Relaxed structures from a DFT study of the aqueous equilibrium [Al(H2O)6]³⁺ ⇌ [Al(OH)(H2O)5]²⁺ + H⁺

They can include metastable forms and fragments. Learned potentials proposed many of the starting structures.

A dissolved species (1 Al, 12 H and 6 O atoms, charge +3, singlet), relaxed in B3LYP-D4 in a continuum of water:
19
pbc="F F F"
Al -0.008 -0.038 0.01
O -0.31 0.442 1.824
O 0.289 -0.57 -1.792
O -0.431 -1.841 0.444
O -1.84 0.254 -0.406
O 0.412 1.766 -0.429
O 1.822 -0.341 0.429
H 2.201 -1.236 0.475
H -0.35 -0.368 -2.497
H -1.108 0.921 2.106
H 0.161 2.506 0.15
H -0.42 -2.156 1.365
H -2.536 -0.363 -0.121
H 0.398 2.083 -1.348
H -0.174 -2.579 -0.134
H 2.523 0.271 0.146
H 0.42 0.691 2.417
H 1.179 -0.585 -2.184
H -2.226 1.145 -0.457

A dissolved species (1 Al, 12 H and 6 O atoms, charge +3, singlet), relaxed in B3LYP-D4 in a continuum of water:
19
pbc="F F F"
Al -0.002 -0.002 0.001
O 0.954 1.221 1.099
O 1.624 -0.636 -0.754
O -0.957 -1.226 -1.099
O -0.079 1.327 -1.358
O 0.079 -1.328 1.362
O -1.629 0.632 0.753
H 0.551 1.626 1.886
H 0.066 2.268 -1.159
H -0.047 -2.272 1.163
H -2.222 1.232 0.268
H 2.16 -0.085 -1.351
H -0.553 -1.625 -1.889
H -1.91 -1.124 -1.267
H 1.908 1.122 1.264
H 2.223 -1.231 -0.27
H -2.169 0.089 1.352
H -0.706 1.267 -2.1
H 0.711 -1.256 2.099

A dissolved species with 12 outer waters (1 Al, 36 H and 18 O atoms, charge +3, singlet), relaxed in B3LYP-D4 in a continuum of water:
55
pbc="F F F"
Al -0.059 -0.236 0.13
O -0.239 0.204 1.967
O 0.139 -0.686 -1.742
O -0.27 -2.079 0.571
O -1.935 -0.11 -0.137
O 0.146 1.613 -0.301
O 1.813 -0.477 0.382
H 2.212 -1.366 0.14
H -0.564 -0.33 -2.352
H -1.064 0.664 2.303
H 0.758 2.174 0.248
H -0.844 -2.422 1.303
H -2.58 -0.482 0.527
H 0.258 1.903 -1.255
H -0.143 -2.774 -0.121
H 2.462 0.216 0.091
H 0.537 0.562 2.47
H 1.007 -0.397 -2.136
H -2.349 0.694 -0.543
O -1.629 0.543 -3.347
H -2.314 0.999 -2.81
H -2.077 0.178 -4.125
O 3.52 1.423 -0.454
H 4.436 1.345 -0.148
H 3.112 2.155 0.066
O -1.846 -2.977 2.562
H -2.096 -3.913 2.495
H -1.463 -2.877 3.449
O 1.843 1.299 3.3
H 1.637 1.613 4.196
H 2.632 0.741 3.398
O 1.942 2.981 1.132
H 1.959 2.522 2.005
H 1.872 3.93 1.313
O 0.438 -3.552 -1.546
H 0.061 -4.333 -1.98
H 0.247 -2.79 -2.123
O 0.454 2.343 -2.844
H 1.23 1.767 -3.017
H -0.293 1.837 -3.227
O 2.851 -2.789 -0.377
H 3.101 -3.373 0.355
H 2.086 -3.229 -0.81
O -3.096 1.922 -1.448
H -4.062 1.983 -1.379
H -2.767 2.825 -1.31
O -2.478 1.253 2.893
H -2.757 2.049 2.415
H -3.061 0.534 2.559
O -3.572 -1.014 1.752
H -4.472 -1.308 1.545
H -3.093 -1.796 2.116
O 2.405 0.362 -2.751
H 2.952 0.727 -2.02
H 3.015 -0.055 -3.377

A dissolved species with 12 outer waters (1 Al, 36 H and 18 O atoms, charge +3, singlet), relaxed in B3LYP-D4 in a continuum of water:
55
pbc="F F F"
Al -0.099 -0.132 -0.111
O -0.241 0.265 1.738
O 0.03 -0.465 -1.994
O -0.102 -2.004 0.23
O -1.997 -0.161 -0.309
O -0.078 1.746 -0.469
O 1.809 -0.181 0.019
H 2.241 -0.843 0.618
H -0.631 0.016 -2.582
H -1.095 0.614 2.129
H 0.195 2.334 0.293
H -0.543 -2.376 1.041
H -2.554 -0.604 0.388
H 0.478 2.044 -1.238
H -0.304 -2.605 -0.54
H 2.327 0.668 0.073
H 0.193 -0.313 2.423
H 0.914 -0.369 -2.433
H -2.48 0.638 -0.643
O -1.719 0.804 -3.494
H -1.297 1.474 -4.054
H -2.277 1.309 -2.86
O -3.215 1.951 -1.441
H -2.966 2.831 -1.116
H -4.184 1.961 -1.504
O 3.065 2.193 0.035
H 4.032 2.256 0.039
H 2.77 2.459 -0.867
O 2.347 -0.024 -3.305
H 3.174 -0.378 -2.94
H 2.352 -0.269 -4.244
O 0.895 -1.415 3.474
H 1.177 -1.122 4.354
H 1.713 -1.668 2.983
O -2.515 1.06 2.823
H -3.034 0.289 2.501
H -2.912 1.834 2.394
O 0.953 3.324 1.416
H 0.839 2.964 2.309
H 1.849 3.034 1.133
O -3.33 -1.31 1.696
H -2.68 -1.953 2.067
H -4.165 -1.788 1.584
O -1.215 -2.849 2.513
H -0.508 -2.451 3.074
H -1.232 -3.796 2.718
O -0.64 -3.307 -2.022
H -0.414 -2.481 -2.489
H 0.015 -3.957 -2.324
O 1.712 2.477 -2.334
H 1.621 3.196 -2.976
H 1.974 1.674 -2.841
O 2.938 -1.961 1.717
H 2.959 -2.871 1.379
H 3.854 -1.763 1.972

A dissolved species with 12 outer waters (1 Al, 36 H and 18 O atoms, charge +3, singlet), relaxed in B3LYP-D4 in a continuum of water:
55
pbc="F F F"
Al 0.248 0.111 -0.263
O 0.202 0.456 1.611
O 0.411 -0.156 -2.144
O -0.273 -1.703 -0.023
O -1.609 0.528 -0.477
O 0.711 1.961 -0.528
O 2.09 -0.36 -0.115
H 2.378 -1.123 0.455
H -0.431 -0.244 -2.673
H -0.541 0.956 2.044
H 0.254 2.605 0.081
H -0.756 -1.997 0.796
H -2.249 0.215 0.221
H 0.541 2.316 -1.451
H 0.303 -2.456 -0.33
H 2.748 0.382 -0.017
H 0.497 -0.256 2.243
H 1.057 -0.832 -2.475
H -1.9 1.436 -0.77
O 0.931 -1.58 3.177
H 1.319 -1.446 4.055
H 1.621 -2.024 2.625
O -1.857 1.795 2.676
H -2.527 1.128 2.392
H -1.914 1.852 3.642
O -0.016 3.032 -2.845
H -0.94 3.094 -2.514
H -0.048 2.392 -3.572
O 1.391 -3.611 -0.853
H 1.066 -4.493 -1.088
H 1.723 -3.198 -1.687
O 2.67 -2.557 1.309
H 2.319 -3.153 0.606
H 3.59 -2.821 1.462
O -1.507 -2.358 2.259
H -0.705 -2.19 2.809
H -1.765 -3.279 2.418
O -2.272 2.998 -1.253
H -1.89 3.458 -0.469
H -3.2 3.271 -1.314
O 3.557 1.854 -0.04
H 2.708 2.323 -0.156
H 3.888 2.14 0.826
O 2.15 -2.054 -2.987
H 3.078 -1.767 -2.969
H 2 -2.372 -3.892
O -0.793 3.634 0.942
H -1.208 3.107 1.664
H -0.488 4.463 1.34
O -3.16 -0.296 1.534
H -4.091 -0.54 1.426
H -2.692 -1.097 1.873
O -1.955 -0.254 -3.351
H -2.442 -0.172 -2.513
H -2.222 -1.114 -3.713
